Relaxed structures: P42/mnm RuO2(100) on Fd-3m NdPt2(110)

3 cells of RuO2(100) on 1 of NdPt2(110), with [01-1] along [1-10]; the film is strained by +1.6% and +0.0% in the plane and −1.3% along its normal. The learned potential PET-MAD placed the film on the substrate, for up to three pairs of terminations. DFT then relaxed up to 6 Å on each side of the interface, with the rest of the substrate held and the rest of the film rigid, and the same atoms of each slab alone.

The interface (10 Nd, 36 O, 20 Pt and 18 Ru atoms), relaxed in r2SCAN+rVV10:
84
Lattice="5.473 0 0 0 7.74 0 0 0 40.32" pbc="T T F"
Pt 5.47 2.719 6.658
Pt 2.738 6.981 6.672
Nd 2.732 2.184 7.128
Nd 5.471 7.509 7.138
Pt 1.368 4.843 7.952
Pt 4.102 4.841 7.952
Pt 0.003 2.869 9.276
Pt 2.736 6.8 9.287
Nd 2.734 3.774 10.524
Nd 5.468 5.9 10.524
Pt 1.369 0.968 10.623
Pt 4.108 0.967 10.622
Pt 0 2.903 11.992
Pt 2.736 6.772 11.992
Nd 0 0 13.361
Nd 2.736 1.935 13.361
Pt 1.368 4.838 13.361
Pt 4.105 4.838 13.361
Pt 5.454 2.833 14.644
Pt 2.748 6.851 14.68
Pt 1.321 0.962 16.086
Nd 2.703 3.882 16.067
Pt 4.056 1.039 16.156
Nd 5.422 5.959 16.216
Pt 0.041 3.049 17.298
Pt 2.683 6.686 17.394
Pt 4.038 4.75 18.749
Pt 1.311 4.781 18.809
Nd 2.614 2.01 18.912
Nd 5.295 7.282 19.658
O 0.582 1.614 19.768
O 3.426 0.789 20.494
O 1.455 6.081 20.615
Ru 5.024 1.839 21.461
Ru 1.199 4.275 21.461
Ru 3.079 6.761 21.505
O 4.848 7.584 22.173
O 1.145 2.529 22.262
O 2.912 4.976 22.258
O 3.865 2.458 22.832
O 0.141 5.072 22.796
O 2.055 7.688 22.81
Ru 0.412 6.861 23.649
Ru 2.261 1.681 23.666
Ru 4.044 4.251 23.659
O 0.617 0.897 24.514
O 2.443 3.464 24.544
O 4.264 6.071 24.509
O 3.369 0.891 25.011
O 5.191 3.483 25.002
O 1.533 6.051 24.994
Ru 4.961 1.704 25.878
Ru 1.307 4.284 25.875
Ru 3.135 6.862 25.874
O 1.076 2.513 26.763
O 2.9 5.093 26.763
O 4.724 7.673 26.763
O 3.811 2.518 27.175
O 0.162 5.098 27.175
O 1.986 7.678 27.175
Ru 2.231 1.688 28.074
Ru 4.055 4.268 28.074
Ru 0.407 6.848 28.074
O 0.637 0.881 28.946
O 2.462 3.461 28.946
O 4.286 6.041 28.946
O 3.377 0.88 29.412
O 5.201 3.46 29.412
O 1.552 6.04 29.412
Ru 4.975 1.685 30.289
Ru 1.326 4.264 30.289
Ru 3.151 6.845 30.289
O 1.101 2.488 31.161
O 2.925 5.068 31.161
O 4.75 7.648 31.161
O 3.865 2.466 31.659
O 0.216 5.046 31.659
O 2.041 7.626 31.659
Ru 2.169 1.73 32.511
Ru 3.994 4.31 32.511
Ru 0.345 6.89 32.511
O 0.804 0.762 33.424
O 2.628 3.342 33.424
O 4.453 5.922 33.424

The strained slab of P42/mnm RuO2(100) alone (36 O and 18 Ru atoms), relaxed in r2SCAN+rVV10:
54
Lattice="5.473 0 0 0 7.74 0 0 0 25.92" pbc="T T F"
O 3.517 0.815 6.506
O 5.341 3.395 6.506
O 1.693 5.975 6.506
Ru 4.877 1.79 7.433
Ru 1.228 4.37 7.433
Ru 3.053 6.95 7.433
O 1.104 2.522 8.279
O 2.928 5.102 8.279
O 4.753 7.682 8.279
O 3.809 2.546 8.787
O 0.16 5.126 8.787
O 1.984 7.706 8.787
Ru 2.207 1.743 9.648
Ru 4.031 4.323 9.648
Ru 0.383 6.903 9.648
O 0.598 0.944 10.522
O 2.423 3.524 10.522
O 4.247 6.104 10.522
O 3.334 0.945 10.99
O 5.158 3.525 10.99
O 1.51 6.105 10.99
Ru 4.927 1.753 11.867
Ru 1.278 4.333 11.867
Ru 3.103 6.913 11.867
O 1.046 2.565 12.752
O 2.87 5.144 12.752
O 4.694 7.724 12.752
O 3.781 2.57 13.165
O 0.132 5.15 13.165
O 1.956 7.73 13.165
Ru 2.201 1.74 14.064
Ru 4.025 4.32 14.064
Ru 0.377 6.9 14.064
O 0.608 0.933 14.935
O 2.432 3.513 14.935
O 4.256 6.093 14.935
O 3.347 0.932 15.402
O 5.171 3.512 15.402
O 1.522 6.092 15.402
Ru 4.945 1.736 16.278
Ru 1.296 4.316 16.278
Ru 3.121 6.896 16.278
O 1.071 2.54 17.151
O 2.896 5.12 17.151
O 4.72 7.7 17.151
O 3.835 2.518 17.649
O 0.186 5.098 17.649
O 2.011 7.678 17.649
Ru 2.139 1.782 18.501
Ru 3.964 4.362 18.501
Ru 0.315 6.942 18.501
O 0.774 0.814 19.414
O 2.598 3.394 19.414
O 4.423 5.974 19.414

The interface (10 Nd, 36 O, 20 Pt and 18 Ru atoms), relaxed in r2SCAN+rVV10:
84
Lattice="5.473 0 0 0 7.74 0 0 0 40.96" pbc="T T F"
Pt 2.742 7.135 6.646
Nd 2.736 2.239 7.289
Nd 0.002 7.54 7.471
Pt 1.352 4.78 7.997
Pt 4.122 4.781 7.996
Pt 0.003 2.562 8.729
Pt 2.737 6.74 9.245
Pt 1.364 0.968 10.471
Pt 4.112 0.967 10.469
Nd 2.737 3.725 10.492
Nd 5.472 5.82 10.565
Pt 0.001 2.909 11.851
Pt 2.738 6.81 11.946
Nd 0 0 13.286
Nd 2.736 1.935 13.286
Pt 1.368 4.838 13.286
Pt 4.105 4.838 13.286
Pt 0.013 2.896 14.627
Pt 2.725 6.768 14.606
Pt 1.355 0.963 15.988
Pt 4.102 0.97 15.95
Nd 0.01 5.878 16.07
Nd 2.733 3.693 16.202
Pt 2.78 6.844 17.261
Pt 5.396 2.829 17.433
Pt 1.373 4.825 18.48
Pt 4.175 4.947 18.564
Nd 5.397 0.036 19.4
Pt 2.65 6.842 19.828
Nd 2.945 2.525 19.901
O 4.881 1.677 20.954
O 1.092 6.717 21.223
O 2.929 4.171 21.318
Ru 0.975 0.774 22.108
Ru 4.585 3.365 22.151
Ru 2.756 5.915 22.232
O 0.782 2.611 22.899
O 2.558 0.014 22.98
O 4.389 5.181 22.966
O 5.251 0.05 23.455
O 3.457 2.604 23.467
O 1.599 5.199 23.515
Ru 3.677 0.846 24.325
Ru 1.837 3.409 24.325
Ru 0.017 6.012 24.341
O 2.061 1.634 25.206
O 0.227 4.213 25.204
O 3.882 6.806 25.212
O 4.803 1.645 25.669
O 2.968 4.219 25.671
O 1.145 6.809 25.679
Ru 4.563 3.416 26.55
Ru 0.917 0.835 26.553
Ru 2.739 5.995 26.551
O 2.505 0.024 27.437
O 0.681 2.604 27.437
O 4.33 5.184 27.437
O 5.24 0.019 27.85
O 3.416 2.599 27.85
O 1.591 5.179 27.85
Ru 3.661 0.849 28.749
Ru 1.836 3.429 28.749
Ru 0.012 6.009 28.749
O 2.067 1.656 29.621
O 0.243 4.236 29.621
O 3.892 6.816 29.621
O 4.806 1.657 30.087
O 2.982 4.236 30.087
O 1.157 6.816 30.087
Ru 0.932 0.852 30.963
Ru 4.58 3.432 30.963
Ru 2.756 6.012 30.963
O 2.531 0.049 31.836
O 0.706 2.628 31.836
O 4.355 5.208 31.836
O 5.294 0.07 32.334
O 3.47 2.65 32.334
O 1.646 5.23 32.334
Ru 3.599 0.806 33.186
Ru 1.775 3.386 33.186
Ru 5.423 5.966 33.186
O 2.233 1.774 34.099
O 0.409 4.354 34.099
O 4.058 6.934 34.099

The interface (10 Nd, 36 O, 20 Pt and 18 Ru atoms), relaxed in r2SCAN+rVV10:
84
Lattice="5.473 0 0 0 7.74 0 0 0 40.32" pbc="T T F"
Nd 2.733 3.662 6.717
Nd 0.001 6.028 6.705
Pt 1.371 0.969 7.249
Pt 4.11 0.965 7.251
Pt 0.001 3.201 7.903
Pt 2.739 6.476 7.901
Pt 1.377 4.833 9.578
Pt 4.112 4.844 9.577
Nd 2.742 2.005 9.715
Nd 0.007 7.665 9.717
Pt 0.002 2.922 11.003
Pt 2.739 6.751 11.008
Pt 1.368 0.968 12.408
Pt 4.105 0.968 12.408
Nd 2.736 3.87 12.408
Nd 0 5.805 12.408
Pt 0 2.903 13.776
Pt 2.736 6.772 13.776
Pt 1.357 4.836 15.053
Pt 4.127 4.847 15.069
Nd 0.018 7.684 15.167
Nd 2.744 2.147 15.363
Pt 0.029 2.983 16.517
Pt 2.694 6.579 16.496
Pt 4.151 0.826 17.579
Pt 1.433 0.966 17.66
Nd 5.437 5.73 18.31
Pt 5.352 2.534 19.122
Pt 2.79 6.79 19.093
Nd 2.476 3.724 19.595
O 0.578 5.184 20.428
O 2.302 0.143 20.737
O 4.055 2.635 20.733
Ru 0.279 3.412 21.531
Ru 2.149 6.053 21.509
Ru 3.921 0.838 21.621
O 2.031 4.15 22.175
O 0.122 1.635 22.37
O 3.763 6.769 22.364
O 2.844 1.633 22.93
O 4.688 4.238 22.92
O 0.998 6.787 22.893
Ru 1.224 0.844 23.744
Ru 3.059 3.424 23.739
Ru 4.883 5.995 23.739
O 5.087 0.049 24.611
O 1.441 2.638 24.604
O 3.25 5.206 24.602
O 2.356 0.041 25.086
O 4.177 2.634 25.09
O 0.536 5.205 25.083
Ru 3.951 0.855 25.956
Ru 0.304 3.436 25.955
Ru 2.127 6.013 25.957
O 0.068 1.665 26.844
O 1.892 4.245 26.844
O 3.716 6.825 26.844
O 2.803 1.67 27.257
O 4.627 4.25 27.257
O 0.978 6.83 27.257
Ru 1.223 0.84 28.155
Ru 3.047 3.42 28.155
Ru 4.872 6 28.155
O 5.103 0.033 29.027
O 1.454 2.613 29.027
O 3.278 5.193 29.027
O 2.369 0.033 29.494
O 4.193 2.612 29.494
O 0.544 5.192 29.494
Ru 3.967 0.837 30.37
Ru 0.319 3.417 30.37
Ru 2.143 5.997 30.37
O 0.093 1.641 31.243
O 1.918 4.221 31.243
O 3.742 6.801 31.243
O 2.857 1.619 31.741
O 4.681 4.199 31.741
O 1.033 6.779 31.741
Ru 1.161 0.883 32.593
Ru 2.986 3.463 32.593
Ru 4.81 6.043 32.593
O 1.62 2.495 33.505
O 3.445 5.075 33.505
O 5.269 7.655 33.505
